Relaxed structures: P42/mmc PtS(100) on Fd-3m Ge(111)

4 cells of PtS(100) on 6 of Ge(111), with [010] along [1-21]; the film is strained by −0.3% and −2.0% in the plane and +1.5% along its normal. The learned potential PET-MAD placed the film on the substrate, for up to three pairs of terminations. DFT then relaxed up to 6 Å on each side of the interface, with the rest of the substrate held and the rest of the film rigid, and the same atoms of each slab alone.

The interface (84 Ge, 6 H, 56 Pt and 56 S atoms), relaxed in r2SCAN+rVV10:
202
Lattice="0 6.9296 0 -12.0024 0 0 0 0 60.48" pbc="T T F"
H -9.992 1.156 6.651
H -5.991 1.156 6.651
H -1.99 1.156 6.651
H -11.992 4.621 6.651
H -7.991 4.621 6.651
H -3.99 4.621 6.651
Ge -9.993 1.157 8.192
Ge -5.992 1.157 8.192
Ge -1.992 1.157 8.192
Ge -11.994 4.622 8.192
Ge -7.993 4.622 8.192
Ge -3.992 4.622 8.192
Ge -11.994 2.312 8.972
Ge -7.994 2.312 8.972
Ge -3.993 2.312 8.972
Ge -9.994 5.776 8.972
Ge -5.993 5.776 8.972
Ge -1.992 5.776 8.972
Ge -11.995 2.311 11.417
Ge -7.994 2.311 11.417
Ge -3.993 2.311 11.417
Ge -9.994 5.775 11.417
Ge -5.994 5.775 11.417
Ge -1.993 5.775 11.417
Ge -11.995 0.001 12.239
Ge -7.995 0.001 12.239
Ge -3.994 0.001 12.239
Ge -9.995 3.465 12.239
Ge -5.994 3.465 12.239
Ge -1.994 3.465 12.239
Ge -8.002 0 14.688
Ge -4.001 0 14.688
Ge 0 0 14.688
Ge -10.002 3.465 14.688
Ge -6.001 3.465 14.688
Ge -2 3.465 14.688
Ge -10.002 1.155 15.504
Ge -6.001 1.155 15.504
Ge -2 1.155 15.504
Ge -8.002 4.62 15.504
Ge -4.001 4.62 15.504
Ge 0 4.62 15.504
Ge -10.002 1.155 17.954
Ge -6.001 1.155 17.954
Ge -2 1.155 17.954
Ge -8.002 4.62 17.954
Ge -4.001 4.62 17.954
Ge 0 4.62 17.954
Ge -8.002 2.31 18.771
Ge -4.001 2.31 18.771
Ge 0 2.31 18.771
Ge -10.002 5.775 18.771
Ge -6.001 5.775 18.771
Ge -2 5.775 18.771
Ge -8.002 2.31 21.221
Ge -4.001 2.31 21.221
Ge 0 2.31 21.221
Ge -10.002 5.775 21.221
Ge -6.001 5.775 21.221
Ge -2 5.775 21.221
Ge -8.002 0 22.038
Ge -4.001 0 22.038
Ge 0 0 22.038
Ge -10.002 3.465 22.038
Ge -6.001 3.465 22.038
Ge -2 3.465 22.038
Ge -10.04 3.434 24.496
Ge -5.938 3.461 24.494
Ge -1.982 3.469 24.495
Ge -8.062 6.901 24.493
Ge -3.959 6.88 24.475
Ge -0.014 6.904 24.478
Ge -5.992 1.097 25.152
Ge -7.998 4.552 25.222
Ge -10.066 1.125 25.343
Ge -1.987 1.159 25.294
Ge -3.939 4.603 25.407
Ge -0.009 4.625 25.381
Ge -5.731 1.219 27.548
Ge -8.118 4.558 27.646
Ge -1.905 1.281 27.747
Ge -10.248 1.139 27.826
Ge -11.985 4.648 27.875
Ge -3.835 4.728 27.927
Ge -8.044 2.033 28.057
Ge -6.04 5.601 28.347
Ge -3.867 2.373 28.661
Ge -9.983 5.747 28.696
Ge -1.876 6.006 28.712
Ge -0.067 2.441 28.892
Pt -6.797 3.498 29.602
Pt -6.804 0.571 29.651
S -2.275 3.519 31.131
S -2.301 6.869 31.102
S -11.345 0.124 31.188
Pt -3.803 1.757 31.188
S -11.316 3.499 31.236
Pt -9.818 5.292 31.194
S -5.289 0.007 31.416
S -8.317 0.13 31.389
S -8.341 3.518 31.396
S -5.298 3.505 31.418
Pt -3.809 5.202 31.445
Pt -9.833 1.807 31.541
Pt -0.843 3.486 32.923
Pt -0.829 6.895 32.894
Pt -6.824 0.002 33.1
Pt -6.828 3.488 33.096
S -11.389 0.003 34.73
Pt -9.869 1.734 34.745
S -2.316 3.437 34.734
S -11.382 3.468 34.742
S -2.313 6.893 34.724
Pt -3.821 1.699 34.785
S -5.327 3.431 34.829
S -8.363 3.471 34.81
Pt -9.872 5.201 34.779
Pt -3.828 5.165 34.781
S -8.361 6.928 34.805
S -5.326 6.902 34.831
Pt -6.853 3.45 36.533
Pt -0.852 3.45 36.533
Pt -6.853 6.915 36.533
Pt -0.852 6.915 36.533
Pt -9.853 1.716 38.298
Pt -3.852 1.716 38.298
S -11.366 3.449 38.298
S -8.342 3.45 38.297
S -5.365 3.449 38.298
S -2.341 3.45 38.297
Pt -9.853 5.181 38.298
Pt -3.852 5.181 38.298
S -11.366 6.914 38.298
S -8.342 6.914 38.297
S -5.365 6.914 38.298
S -2.341 6.914 38.297
Pt -6.853 3.45 40.062
Pt -0.852 3.45 40.062
Pt -6.853 6.915 40.062
Pt -0.852 6.915 40.062
Pt -9.853 1.716 41.827
Pt -3.852 1.716 41.827
S -11.366 3.449 41.827
S -8.342 3.45 41.826
S -5.365 3.449 41.827
S -2.341 3.45 41.826
Pt -9.853 5.181 41.827
Pt -3.852 5.181 41.827
S -11.366 6.914 41.827
S -8.342 6.914 41.826
S -5.365 6.914 41.827
S -2.341 6.914 41.826
Pt -6.853 3.45 43.591
Pt -0.852 3.45 43.591
Pt -6.853 6.915 43.591
Pt -0.852 6.915 43.591
Pt -9.853 1.716 45.356
Pt -3.852 1.716 45.356
S -11.366 3.449 45.356
S -8.342 3.45 45.355
S -5.365 3.449 45.356
S -2.341 3.45 45.355
Pt -9.853 5.181 45.356
Pt -3.852 5.181 45.356
S -11.366 6.914 45.356
S -8.342 6.914 45.355
S -5.365 6.914 45.356
S -2.341 6.914 45.355
Pt -6.853 3.45 47.12
Pt -0.852 3.45 47.12
Pt -6.853 6.915 47.12
Pt -0.852 6.915 47.12
S -2.36 3.448 48.843
S -11.351 3.451 48.849
S -11.351 6.916 48.849
S -2.36 6.912 48.843
Pt -9.845 1.718 48.862
Pt -3.865 1.714 48.86
S -5.378 3.448 48.898
S -8.334 3.45 48.892
Pt -9.845 5.183 48.862
Pt -3.865 5.179 48.86
S -8.334 6.915 48.892
S -5.378 6.912 48.898
Pt -0.859 3.448 50.584
Pt -0.859 6.913 50.584
Pt -6.861 3.451 50.68
Pt -6.861 6.916 50.68
Pt -9.839 1.722 52.303
Pt -3.891 1.714 52.304
S -2.419 3.446 52.272
S -11.313 3.455 52.281
Pt -9.839 5.187 52.303
Pt -3.891 5.178 52.304
S -11.313 6.92 52.281
S -2.419 6.91 52.272
S -5.404 3.445 52.463
S -8.328 3.454 52.456
S -8.328 6.918 52.456
S -5.404 6.91 52.463
Pt -0.87 3.426 53.866
Pt -0.87 6.891 53.866

The strained slab of P42/mmc PtS(100) alone (56 Pt and 56 S atoms), relaxed in r2SCAN+rVV10:
112
Lattice="0 6.9296 0 -12.0024 0 0 0 0 38.4" pbc="T T F"
Pt -6.823 0.041 7.14
Pt -6.823 2.754 7.281
S -11.32 3.437 8.582
S -2.327 3.438 8.581
Pt -9.797 5.173 8.622
Pt -3.849 5.174 8.623
S -11.332 6.902 8.558
S -2.315 6.903 8.558
Pt -9.799 1.707 8.751
Pt -3.848 1.708 8.75
S -8.337 3.439 8.753
S -5.31 3.441 8.753
S -8.356 6.892 8.766
S -5.291 6.893 8.767
Pt -0.822 3.466 10.328
Pt -0.822 6.881 10.319
Pt -6.824 3.484 10.468
Pt -6.824 6.857 10.455
Pt -9.837 1.707 12.149
Pt -3.81 1.708 12.149
S -11.353 3.441 12.128
S -2.294 3.442 12.128
S -11.355 6.902 12.122
S -2.293 6.903 12.122
S -8.335 3.444 12.198
S -5.312 3.444 12.198
Pt -9.841 5.171 12.186
Pt -3.807 5.172 12.187
S -8.335 6.899 12.196
S -5.313 6.9 12.196
Pt -6.824 3.439 13.917
Pt -0.823 3.439 13.917
Pt -6.824 6.904 13.917
Pt -0.823 6.904 13.917
Pt -9.824 1.705 15.682
Pt -3.823 1.705 15.682
S -11.337 3.439 15.682
S -8.313 3.439 15.68
S -5.336 3.439 15.682
S -2.311 3.439 15.68
Pt -9.824 5.17 15.682
Pt -3.823 5.17 15.682
S -11.337 6.904 15.682
S -8.313 6.904 15.68
S -5.336 6.904 15.682
S -2.311 6.904 15.68
Pt -6.824 3.439 17.446
Pt -0.823 3.439 17.446
Pt -6.824 6.904 17.446
Pt -0.823 6.904 17.446
Pt -9.824 1.705 19.211
Pt -3.823 1.705 19.211
S -11.337 3.439 19.211
S -8.313 3.439 19.209
S -5.336 3.439 19.211
S -2.311 3.439 19.209
Pt -9.824 5.17 19.211
Pt -3.823 5.17 19.211
S -11.337 6.904 19.211
S -8.313 6.904 19.209
S -5.336 6.904 19.211
S -2.311 6.904 19.209
Pt -6.824 3.439 20.975
Pt -0.823 3.439 20.975
Pt -6.824 6.904 20.975
Pt -0.823 6.904 20.975
Pt -9.824 1.705 22.74
Pt -3.823 1.705 22.74
S -11.337 3.439 22.74
S -8.313 3.439 22.738
S -5.336 3.439 22.74
S -2.311 3.439 22.738
Pt -9.824 5.17 22.74
Pt -3.823 5.17 22.74
S -11.337 6.904 22.74
S -8.313 6.904 22.738
S -5.336 6.904 22.74
S -2.311 6.904 22.738
Pt -6.824 3.439 24.504
Pt -0.823 3.439 24.504
Pt -6.824 6.904 24.504
Pt -0.823 6.904 24.504
Pt -9.816 1.707 26.246
Pt -3.836 1.704 26.244
S -11.322 3.441 26.232
S -2.33 3.437 26.227
Pt -9.816 5.172 26.246
Pt -3.836 5.169 26.244
S -11.322 6.905 26.232
S -2.33 6.902 26.227
S -8.305 3.44 26.276
S -5.349 3.437 26.282
S -8.305 6.905 26.276
S -5.349 6.902 26.282
Pt -0.829 3.438 27.968
Pt -0.829 6.902 27.968
Pt -6.832 3.441 28.064
Pt -6.832 6.906 28.064
Pt -9.81 1.711 29.687
Pt -3.862 1.703 29.688
S -11.284 3.444 29.665
S -2.39 3.435 29.655
Pt -9.81 5.176 29.687
Pt -3.862 5.168 29.688
S -11.284 6.909 29.665
S -2.39 6.9 29.655
S -8.299 3.443 29.839
S -5.374 3.434 29.847
S -8.299 6.908 29.839
S -5.374 6.899 29.847
Pt -0.841 3.416 31.249
Pt -0.841 6.881 31.249

The interface (84 Ge, 6 H, 56 Pt and 56 S atoms), relaxed in r2SCAN+rVV10:
202
Lattice="0 6.9296 0 -12.0024 0 0 0 0 61.44" pbc="T T F"
H -9.992 1.156 6.673
H -5.991 1.156 6.673
H -1.99 1.156 6.673
H -11.992 4.621 6.673
H -7.991 4.621 6.673
H -3.99 4.621 6.673
Ge -9.993 1.157 8.214
Ge -5.992 1.157 8.214
Ge -1.992 1.157 8.214
Ge -11.994 4.622 8.214
Ge -7.993 4.622 8.214
Ge -3.992 4.622 8.214
Ge -11.994 2.312 8.994
Ge -7.994 2.312 8.994
Ge -3.993 2.312 8.994
Ge -9.994 5.776 8.994
Ge -5.993 5.776 8.994
Ge -1.992 5.776 8.994
Ge -11.995 2.311 11.439
Ge -7.994 2.311 11.439
Ge -3.993 2.311 11.439
Ge -9.994 5.775 11.439
Ge -5.994 5.775 11.439
Ge -1.993 5.775 11.439
Ge -11.995 0.001 12.261
Ge -7.995 0.001 12.261
Ge -3.994 0.001 12.261
Ge -9.995 3.465 12.261
Ge -5.994 3.465 12.261
Ge -1.994 3.465 12.261
Ge -8.002 0 14.71
Ge -4.001 0 14.71
Ge 0 0 14.71
Ge -10.002 3.465 14.71
Ge -6.001 3.465 14.71
Ge -2 3.465 14.71
Ge -10.002 1.155 15.526
Ge -6.001 1.155 15.526
Ge -2 1.155 15.526
Ge -8.002 4.62 15.526
Ge -4.001 4.62 15.526
Ge 0 4.62 15.526
Ge -10.002 1.155 17.976
Ge -6.001 1.155 17.976
Ge -2 1.155 17.976
Ge -8.002 4.62 17.976
Ge -4.001 4.62 17.976
Ge 0 4.62 17.976
Ge -8.002 2.31 18.793
Ge -4.001 2.31 18.793
Ge 0 2.31 18.793
Ge -10.002 5.775 18.793
Ge -6.001 5.775 18.793
Ge -2 5.775 18.793
Ge -8.002 2.31 21.243
Ge -4.001 2.31 21.243
Ge 0 2.31 21.243
Ge -10.002 5.775 21.243
Ge -6.001 5.775 21.243
Ge -2 5.775 21.243
Ge -8.002 0 22.06
Ge -4.001 0 22.06
Ge 0 0 22.06
Ge -10.002 3.465 22.06
Ge -6.001 3.465 22.06
Ge -2 3.465 22.06
Ge -8.101 0.02 24.525
Ge -3.93 0.038 24.465
Ge -6.076 3.502 24.465
Ge -1.905 3.485 24.525
Ge -10.112 3.39 24.577
Ge -11.896 6.855 24.577
Ge -6.01 1.151 25.08
Ge -3.996 4.615 25.08
Ge -1.87 1.143 25.279
Ge -8.135 4.608 25.278
Ge -10.026 1.139 25.669
Ge -11.983 4.603 25.669
Ge -5.995 1.129 27.461
Ge -4.014 4.595 27.461
Ge -1.718 1.164 27.738
Ge -8.291 4.629 27.738
Ge -3.858 2.225 28.035
Ge -6.151 5.689 28.035
Ge -10.09 1.079 28.483
Ge -7.893 2.317 28.465
Ge -11.921 4.544 28.483
Ge -2.116 5.782 28.466
Ge -0.244 2.24 29.528
Ge -9.765 5.704 29.527
S -3.536 2.477 30.336
S -6.474 5.942 30.336
S -6.571 2.5 30.415
S -3.44 5.965 30.415
Pt -5.014 0.757 30.563
Pt -4.997 4.221 30.564
Pt -1.767 2.26 31.69
Pt -8.244 5.727 31.69
Pt -8.117 2.458 31.988
Pt -1.895 5.925 31.989
Pt -5.014 0.584 33.607
S -3.441 2.311 33.562
S -0.488 2.264 33.624
Pt -4.999 4.049 33.606
S -9.524 5.729 33.623
S -6.572 5.776 33.562
Pt -10.991 0.546 33.739
S -9.541 2.297 33.712
S -6.51 2.322 33.662
Pt -11.024 4.011 33.738
S -3.503 5.786 33.662
S -0.472 5.762 33.714
Pt -8.001 2.299 35.407
Pt -2.005 2.28 35.357
Pt -8.009 5.745 35.357
Pt -2.013 5.764 35.407
Pt -11.008 0.551 37.149
Pt -5.007 0.551 37.149
S -9.497 2.285 37.148
S -6.52 2.284 37.149
S -3.496 2.285 37.148
S -0.519 2.284 37.149
Pt -11.008 4.016 37.149
Pt -5.007 4.016 37.149
S -9.497 5.749 37.148
S -6.52 5.749 37.149
S -3.496 5.749 37.148
S -0.519 5.749 37.149
Pt -8.008 2.285 38.913
Pt -2.007 2.285 38.913
Pt -8.008 5.75 38.913
Pt -2.007 5.75 38.913
Pt -11.008 0.551 40.678
Pt -5.007 0.551 40.678
S -9.497 2.285 40.677
S -6.52 2.284 40.678
S -3.496 2.285 40.677
S -0.519 2.284 40.678
Pt -11.008 4.016 40.678
Pt -5.007 4.016 40.678
S -9.497 5.749 40.677
S -6.52 5.749 40.678
S -3.496 5.749 40.677
S -0.519 5.749 40.678
Pt -8.008 2.285 42.442
Pt -2.007 2.285 42.442
Pt -8.008 5.75 42.442
Pt -2.007 5.75 42.442
Pt -11.008 0.551 44.207
Pt -5.007 0.551 44.207
S -9.497 2.285 44.206
S -6.52 2.284 44.207
S -3.496 2.285 44.206
S -0.519 2.284 44.207
Pt -11.008 4.016 44.207
Pt -5.007 4.016 44.207
S -9.497 5.749 44.206
S -6.52 5.749 44.207
S -3.496 5.749 44.206
S -0.519 5.749 44.207
Pt -8.008 2.285 45.971
Pt -2.007 2.285 45.971
Pt -8.008 5.75 45.971
Pt -2.007 5.75 45.971
Pt -11.008 0.551 47.736
Pt -5.007 0.551 47.736
S -9.497 2.285 47.735
S -6.52 2.284 47.736
S -3.496 2.285 47.735
S -0.519 2.284 47.736
Pt -11.008 4.016 47.736
Pt -5.007 4.016 47.736
S -9.497 5.749 47.735
S -6.52 5.749 47.736
S -3.496 5.749 47.735
S -0.519 5.749 47.736
Pt -8.008 2.285 49.492
Pt -2.013 2.284 49.491
Pt -8.008 5.75 49.492
Pt -2.013 5.749 49.491
Pt -5.016 0.55 51.236
S -9.509 2.286 51.234
S -0.515 2.286 51.238
Pt -5.016 4.015 51.236
S -9.509 5.751 51.234
S -0.515 5.751 51.238
Pt -11.013 0.554 51.281
S -6.519 2.283 51.267
S -3.51 2.283 51.259
Pt -11.013 4.019 51.281
S -6.519 5.748 51.267
S -3.51 5.748 51.259
Pt -8.095 2.286 52.972
Pt -1.938 2.286 52.969
Pt -8.095 5.75 52.972
Pt -1.938 5.751 52.969
Pt -11.022 0.558 54.668
S -9.494 2.29 54.737
S -0.549 2.289 54.741
Pt -11.022 4.023 54.668
S -9.494 5.755 54.737
S -0.549 5.754 54.741

The strained slab of P42/mmc PtS(100) alone (56 Pt and 56 S atoms), relaxed in r2SCAN+rVV10:
112
Lattice="0 6.9296 0 -12.0024 0 0 0 0 38.4" pbc="T T F"
S -6.534 2.275 6.97
S -3.481 2.277 6.97
S -6.53 5.743 6.97
S -3.485 5.74 6.971
Pt -5.007 0.546 7.119
Pt -5.008 4.007 7.121
Pt -7.959 2.27 8.686
Pt -2.056 2.277 8.685
Pt -7.956 5.748 8.685
Pt -2.059 5.74 8.685
Pt -5.008 0.545 10.217
Pt -5.007 4.008 10.214
S -9.515 2.275 10.405
S -6.521 2.277 10.369
S -3.494 2.276 10.368
S -0.5 2.277 10.405
S -9.514 5.742 10.405
S -6.519 5.741 10.37
S -3.496 5.741 10.369
S -0.502 5.741 10.405
Pt -11.009 0.543 10.488
Pt -11.008 4.01 10.485
Pt -8.001 2.276 12.14
Pt -2.015 2.278 12.14
Pt -8 5.742 12.14
Pt -2.016 5.739 12.14
Pt -11.009 0.542 13.905
Pt -5.008 0.542 13.905
S -9.498 2.276 13.904
S -6.521 2.275 13.906
S -3.496 2.276 13.904
S -0.52 2.275 13.906
Pt -11.009 4.007 13.905
Pt -5.008 4.007 13.905
S -9.498 5.74 13.904
S -6.521 5.74 13.906
S -3.496 5.74 13.904
S -0.52 5.74 13.906
Pt -8.009 2.276 15.669
Pt -2.008 2.276 15.669
Pt -8.009 5.741 15.669
Pt -2.008 5.741 15.669
Pt -11.009 0.542 17.434
Pt -5.008 0.542 17.434
S -9.498 2.276 17.433
S -6.521 2.275 17.435
S -3.496 2.276 17.433
S -0.52 2.275 17.435
Pt -11.009 4.007 17.434
Pt -5.008 4.007 17.434
S -9.498 5.74 17.433
S -6.521 5.74 17.435
S -3.496 5.74 17.433
S -0.52 5.74 17.435
Pt -8.009 2.276 19.198
Pt -2.008 2.276 19.198
Pt -8.009 5.741 19.198
Pt -2.008 5.741 19.198
Pt -11.009 0.542 20.963
Pt -5.008 0.542 20.963
S -9.498 2.276 20.962
S -6.521 2.275 20.964
S -3.496 2.276 20.962
S -0.52 2.275 20.964
Pt -11.009 4.007 20.963
Pt -5.008 4.007 20.963
S -9.498 5.74 20.962
S -6.521 5.74 20.964
S -3.496 5.74 20.962
S -0.52 5.74 20.964
Pt -8.009 2.276 22.728
Pt -2.008 2.276 22.728
Pt -8.009 5.741 22.728
Pt -2.008 5.741 22.728
Pt -11.009 0.542 24.492
Pt -5.008 0.542 24.492
S -9.498 2.276 24.491
S -6.521 2.275 24.493
S -3.496 2.276 24.491
S -0.52 2.275 24.493
Pt -11.009 4.007 24.492
Pt -5.008 4.007 24.492
S -9.498 5.74 24.491
S -6.521 5.74 24.493
S -3.496 5.74 24.491
S -0.52 5.74 24.493
Pt -8.009 2.276 26.248
Pt -2.014 2.276 26.247
Pt -8.009 5.741 26.248
Pt -2.014 5.74 26.247
Pt -11.014 0.545 28.038
Pt -5.016 0.541 27.992
S -9.51 2.277 27.99
S -6.52 2.275 28.023
S -3.511 2.274 28.016
S -0.516 2.277 27.995
Pt -11.014 4.01 28.038
Pt -5.016 4.006 27.992
S -9.51 5.742 27.99
S -6.52 5.739 28.023
S -3.511 5.739 28.016
S -0.516 5.742 27.995
Pt -8.096 2.277 29.728
Pt -1.939 2.277 29.725
Pt -8.096 5.742 29.728
Pt -1.939 5.742 29.725
Pt -11.023 0.549 31.424
Pt -11.023 4.014 31.424
S -9.495 2.281 31.493
S -0.55 2.28 31.497
S -9.495 5.746 31.493
S -0.55 5.745 31.497
